Computed properties of FrCs3At4 (Im-3m)

This crystal was built from FrAt (Pm-3m; itself a constructed crystal) by replacing 75% of the Fr by Cs in an ordered pattern.

Structure relaxed by r2SCAN in our DFT code. Relaxed separately: the hybrid HSE06 (VASP), PBEsol (our DFT code) and r2SCAN+D3(BJ)-ATM (our DFT code).

Computing times, on virtual CPUs of a shared AMD EPYC server
Method | k-points | One run
r2SCAN (our DFT code) | 4×4×4 | 40 s on 2 CPUs
PBEsol (our DFT code) | 4×4×4 | 48 s on 1 CPU
r2SCAN+D3(BJ)-ATM (our DFT code) | 4×4×4 | 48 s on 1 CPU
SCAN+rVV10 (VASP) | 4×4×4 | not given
r2SCANh (VASP) | 2×2×2 | not given
HSE06 (VASP) | 2×2×2 | not given
One run is the wall time to compute the 8-atom cell from scratch, at fixed geometry with those k-points, plus any analysis of its bands, orbitals and charges, which differs between methods. Semilocal runs correct the energies, forces and stresses of r2SCANh (VASP) and HSE06 (VASP) for a coarse k-mesh, and a single run's time leaves them out.

Spin-orbit coupling splits the 6p bands of At by 2 eV or more, so the gaps, masses and densities of states of a method without it are rough. The HSE06 k-mesh is coarse, which can put its gap about 0.05 eV off.

Band gap (eV): r2SCAN gives 3.42, HSE06 gives 3.63, PBEsol gives 2.76, r2SCAN+D3(BJ)-ATM gives 3.48
Formation energy (eV/atom): r2SCAN gives −1.809, HSE06 gives −1.780, PBEsol gives −1.509, r2SCAN+D3(BJ)-ATM gives −1.810
Volume per atom (Å³): r2SCAN gives 53.28, HSE06 gives 53.86, PBEsol gives 49.57, r2SCAN+D3(BJ)-ATM gives 51.86
Mean static permittivity: r2SCAN gives 7.4, PBEsol gives 8.1, r2SCAN+D3(BJ)-ATM gives 7.0
Bulk modulus (GPa): HSE06 gives 10, PBEsol gives 12
Harmonic-mean electron mass (m_e): r2SCAN gives 0.240, HSE06 gives 0.236, PBEsol gives 0.207, r2SCAN+D3(BJ)-ATM gives 0.235
Harmonic-mean hole mass (m_e): r2SCAN gives 0.88, HSE06 gives 0.87, PBEsol gives 0.73, r2SCAN+D3(BJ)-ATM gives 0.84

In r2SCAN the gap is direct in this ordered cell; the valence edge is mainly At p; the conduction edge is mainly Cs s and Fr s.

At 0 K, r2SCAN finds no imaginary vibration at the zone centre.

Cubic, Im-3m (No. 229), with a = 9.482 Å
At 8c (1/4, 1/4, 1/4)
Cs 6b (0, 0, 1/2)
Fr 2a (0, 0, 0)